Relaxed structures: Ni(111) on ZnAl2O4(001) (spinel structure)

The metal film is strained to fit the substrate, and the learned potential PET-MAD placed it. DFT then relaxed the substrate's upper half and the film's two nearest planes, with the rest of the film rigid.

The substrate's slab alone (32 Al, 64 O and 16 Zn atoms), relaxed in r2SCAN+rVV10:
112
Lattice="5.7007 5.7007 0 -11.4013 11.4013 0 0 0 26.0517" pbc="T T F"
O 0.001 2.979 5.5
O -5.7 8.68 5.5
O -0.003 11.272 5.501
O -5.703 16.973 5.501
O 0.003 5.433 5.569
O -0.006 8.817 5.57
O -5.698 11.134 5.569
O -5.707 14.518 5.57
Zn -1.383 1.423 5.756
Zn 1.392 1.43 5.75
O -2.764 3.028 5.759
O 2.761 3.028 5.777
Al -1.383 4.301 5.815
Al 1.389 4.306 5.831
O -2.939 5.522 5.758
O 2.937 5.52 5.778
Zn -7.084 7.123 5.756
Zn -4.309 7.131 5.75
O -8.465 8.729 5.759
O -2.939 8.729 5.777
Al -1.391 9.946 5.832
Al 1.381 9.949 5.815
Al -7.084 10.002 5.815
Al -4.312 10.007 5.831
O -8.64 11.222 5.758
O -2.764 11.221 5.778
Al -7.091 15.646 5.832
Al -4.32 15.65 5.815
Zn 0 7.126 6.504
Zn -5.701 12.826 6.504
O -4.108 4.261 7.643
O -1.594 4.288 7.643
O -9.809 9.962 7.643
O -7.295 9.989 7.643
O 1.598 4.288 7.665
O 4.101 4.26 7.666
O -4.103 9.989 7.665
O -1.6 9.961 7.666
Al -2.83 5.699 7.751
Al 2.831 5.701 7.784
O -4.069 7.121 7.783
O -1.552 7.122 7.805
O 1.55 7.128 7.806
O 4.068 7.128 7.785
Al -2.833 8.549 7.783
Al 2.829 8.551 7.751
Al -8.531 11.4 7.751
Al -2.869 11.402 7.784
O -9.77 12.822 7.783
O -7.253 12.823 7.805
O -4.15 12.828 7.806
O -1.633 12.829 7.785
Al -8.533 14.25 7.783
Al -2.872 14.252 7.751
Zn 0 4.276 8.729
Zn -5.701 9.976 8.729
Zn 0 9.976 8.729
Zn -5.701 15.677 8.729
Al -1.389 1.431 9.621
O -2.845 5.838 9.632
Al -7.089 7.132 9.621
O -2.845 8.403 9.646
O -8.547 11.539 9.632
O -8.548 14.104 9.646
O 2.851 5.884 9.689
Al -4.248 7.118 9.743
Al 1.391 7.131 9.662
O 2.85 8.374 9.679
O -2.85 11.585 9.691
Al -9.951 12.819 9.742
Al -4.31 12.832 9.662
O -2.851 14.075 9.68
O -0.022 0.177 9.788
O -0.017 2.672 9.788
O -5.722 5.878 9.787
O 0.022 5.873 9.808
Al -1.446 7.119 9.77
O -5.717 8.373 9.787
O 0.017 8.378 9.808
O -5.68 11.573 9.808
Al -7.148 12.82 9.771
O -5.684 14.079 9.807
Zn 2.851 4.217 10.941
Zn -2.847 4.334 10.933
Zn -2.848 9.917 10.942
Zn -8.55 10.035 10.933
O 1.227 1.421 11.612
Al 0.1 2.906 11.633
Al -5.6 5.641 11.632
Al -0.092 5.634 11.645
O -4.469 7.122 11.607
O -1.215 7.122 11.637
Al -5.597 8.608 11.631
Al -0.094 8.614 11.645
Al -11.304 11.343 11.633
Al -5.797 11.334 11.644
O -6.921 12.823 11.633
Al -5.8 14.316 11.644
O -1.133 1.426 11.833
O -6.827 7.127 11.832
O 1.152 7.128 11.824
O -4.557 12.828 11.828
O -1.194 4.204 11.879
O 1.199 4.337 11.886
O -6.895 9.904 11.878
O 1.199 9.913 11.88
O -4.503 10.038 11.885
O -1.193 10.046 11.883
O -4.504 15.612 11.881
O -6.896 15.745 11.883
Zn 2.86 7.135 12.227
Zn -2.841 12.839 12.219

The substrate's slab alone (32 Al, 64 O and 16 Zn atoms), relaxed in r2SCAN+rVV10:
112
Lattice="5.7007 5.7007 0 -11.4013 11.4013 0 0 0 26.0517" pbc="T T F"
O 0.001 2.979 5.5
O -5.7 8.68 5.5
O -0.003 11.272 5.501
O -5.703 16.973 5.501
O 0.003 5.433 5.569
O -0.006 8.817 5.57
O -5.698 11.134 5.569
O -5.707 14.518 5.57
Zn -1.383 1.423 5.756
Zn 1.392 1.43 5.75
O -2.764 3.028 5.759
O 2.761 3.028 5.777
Al -1.383 4.301 5.815
Al 1.389 4.306 5.831
O -2.939 5.522 5.758
O 2.937 5.52 5.778
Zn -7.084 7.123 5.756
Zn -4.309 7.131 5.75
O -8.465 8.729 5.759
O -2.939 8.729 5.777
Al -1.391 9.946 5.832
Al 1.381 9.949 5.815
Al -7.084 10.002 5.815
Al -4.312 10.007 5.831
O -8.64 11.222 5.758
O -2.764 11.221 5.778
Al -7.091 15.646 5.832
Al -4.32 15.65 5.815
Zn 0 7.126 6.504
Zn -5.701 12.826 6.504
O -4.108 4.261 7.643
O -1.594 4.288 7.643
O -9.809 9.962 7.643
O -7.295 9.989 7.643
O 1.598 4.288 7.665
O 4.101 4.26 7.666
O -4.103 9.989 7.665
O -1.6 9.961 7.666
Al -2.83 5.699 7.751
Al 2.831 5.701 7.784
O -4.069 7.121 7.783
O -1.552 7.122 7.805
O 1.55 7.128 7.806
O 4.068 7.128 7.785
Al -2.833 8.549 7.783
Al 2.829 8.551 7.751
Al -8.531 11.4 7.751
Al -2.869 11.402 7.784
O -9.77 12.822 7.783
O -7.253 12.823 7.805
O -4.15 12.828 7.806
O -1.633 12.829 7.785
Al -8.533 14.25 7.783
Al -2.872 14.252 7.751
Zn 0 4.276 8.729
Zn -5.701 9.976 8.729
Zn 0 9.976 8.729
Zn -5.701 15.677 8.729
Al -1.426 1.445 9.673
O -2.847 5.826 9.652
O 2.849 5.907 9.673
Al -7.126 7.145 9.673
Al -4.274 7.106 9.673
Al -1.424 7.105 9.706
Al 1.424 7.147 9.706
O -2.848 8.344 9.673
O 2.847 8.425 9.652
O -8.548 11.527 9.652
O -2.852 11.608 9.673
Al -9.975 12.807 9.673
Al -7.125 12.806 9.706
Al -4.277 12.847 9.706
O -8.548 14.045 9.673
O -2.853 14.126 9.652
O 0.013 0.173 9.793
O -0.013 2.676 9.792
O -5.687 5.874 9.793
O -0.013 5.868 9.816
O -5.714 8.377 9.792
O 0.013 8.382 9.815
O -5.714 11.569 9.816
O -5.688 14.083 9.815
Zn -2.85 4.275 10.951
Zn -8.55 9.976 10.951
Al -0.029 2.886 11.626
Al -0.023 5.657 11.644
Al -5.73 8.587 11.626
Al 0.026 8.595 11.643
Al -5.724 11.358 11.644
Al 0.031 11.367 11.627
Al -5.675 14.296 11.643
Al -5.67 17.068 11.627
O -1.246 1.341 11.679
O 1.247 1.512 11.68
Zn 2.848 2.89 11.702
Zn 2.857 5.665 11.703
O -6.946 7.041 11.679
O 1.248 7.037 11.697
O -4.454 7.212 11.68
O -1.247 7.217 11.698
Zn -2.853 8.59 11.702
Zn -2.843 11.365 11.703
O -4.453 12.738 11.697
O -6.948 12.917 11.698
O -1.157 4.273 11.886
O -6.858 9.974 11.886
O 1.159 9.98 11.886
O -4.542 15.681 11.886
O 1.298 4.273 11.957
O -4.403 9.974 11.957
O -1.297 9.983 11.956
O -6.997 15.683 11.956

The strained film alone (112 Ni atoms), relaxed in r2SCAN+rVV10:
112
Lattice="5.7007 5.7007 0 -11.4013 11.4013 0 0 0 26.0517" pbc="T T F"
Ni -0.147 1.048 14.072
Ni -1.776 2.676 14.072
Ni 0.464 3.287 14.072
Ni 2.703 3.898 14.072
Ni -3.405 4.305 14.072
Ni -1.165 4.916 14.072
Ni 1.074 5.527 14.072
Ni -5.033 5.934 14.072
Ni 3.314 6.138 14.072
Ni -2.794 6.545 14.072
Ni -0.554 7.156 14.072
Ni -6.662 7.563 14.072
Ni 1.685 7.766 14.072
Ni -4.423 8.174 14.072
Ni -2.183 8.784 14.072
Ni -8.291 9.192 14.072
Ni 0.057 9.395 14.072
Ni -6.051 9.802 14.072
Ni -3.812 10.413 14.072
Ni -9.92 10.82 14.072
Ni -1.572 11.024 14.072
Ni -7.68 11.431 14.072
Ni -5.441 12.042 14.072
Ni -3.201 12.653 14.072
Ni -9.309 13.06 14.072
Ni -7.069 13.671 14.072
Ni -4.83 14.281 14.072
Ni -6.458 15.91 14.072
Ni -0.482 2.341 16.126
Ni 1.758 2.952 16.126
Ni -2.11 3.97 16.126
Ni 0.129 4.581 16.126
Ni 2.369 5.191 16.126
Ni -3.739 5.599 16.126
Ni 4.608 5.802 16.126
Ni -1.5 6.209 16.126
Ni 0.74 6.82 16.126
Ni -5.368 7.227 16.126
Ni 2.979 7.431 16.126
Ni -3.128 7.838 16.126
Ni -0.889 8.449 16.126
Ni -6.997 8.856 16.126
Ni 1.351 9.06 16.126
Ni -4.757 9.467 16.126
Ni -2.518 10.078 16.126
Ni -8.626 10.485 16.126
Ni -0.278 10.688 16.126
Ni -6.386 11.096 16.126
Ni -4.146 11.706 16.126
Ni -10.254 12.114 16.126
Ni -1.907 12.317 16.126
Ni -8.015 12.724 16.126
Ni -5.775 13.335 16.126
Ni -3.536 13.946 16.126
Ni -7.404 14.964 16.126
Ni -5.164 15.575 16.126
Ni 0.813 2.005 18.18
Ni -0.815 3.634 18.18
Ni 1.424 4.245 18.18
Ni 3.664 4.855 18.18
Ni -2.444 5.263 18.18
Ni -0.205 5.873 18.18
Ni 2.035 6.484 18.18
Ni -4.073 6.891 18.18
Ni 4.275 7.095 18.18
Ni -1.833 7.502 18.18
Ni 0.406 8.113 18.18
Ni -5.702 8.52 18.18
Ni 2.646 8.724 18.18
Ni -3.462 9.131 18.18
Ni -1.223 9.742 18.18
Ni -7.33 10.149 18.18
Ni 1.017 10.353 18.18
Ni -5.091 10.76 18.18
Ni -2.851 11.37 18.18
Ni -8.959 11.778 18.18
Ni -0.612 11.981 18.18
Ni -6.72 12.388 18.18
Ni -4.48 12.999 18.18
Ni -2.241 13.61 18.18
Ni -8.348 14.017 18.18
Ni -6.109 14.628 18.18
Ni -3.869 15.239 18.18
Ni -5.498 16.868 18.18
Ni -0.137 1.055 20.181
Ni -1.765 2.684 20.181
Ni 0.474 3.295 20.181
Ni 2.714 3.905 20.181
Ni -3.394 4.313 20.181
Ni -1.155 4.923 20.181
Ni 1.085 5.534 20.181
Ni -5.023 5.941 20.181
Ni 3.324 6.145 20.181
Ni -2.783 6.552 20.181
Ni -0.544 7.163 20.181
Ni -6.652 7.57 20.181
Ni 1.696 7.774 20.181
Ni -4.412 8.181 20.181
Ni -2.173 8.792 20.181
Ni -8.281 9.199 20.181
Ni 0.067 9.402 20.181
Ni -6.041 9.81 20.181
Ni -3.801 10.42 20.181
Ni -9.909 10.828 20.181
Ni -1.562 11.031 20.181
Ni -7.67 11.438 20.181
Ni -5.43 12.049 20.181
Ni -3.191 12.66 20.181
Ni -9.298 13.067 20.181
Ni -7.059 13.678 20.181
Ni -4.819 14.289 20.181
Ni -6.448 15.918 20.181
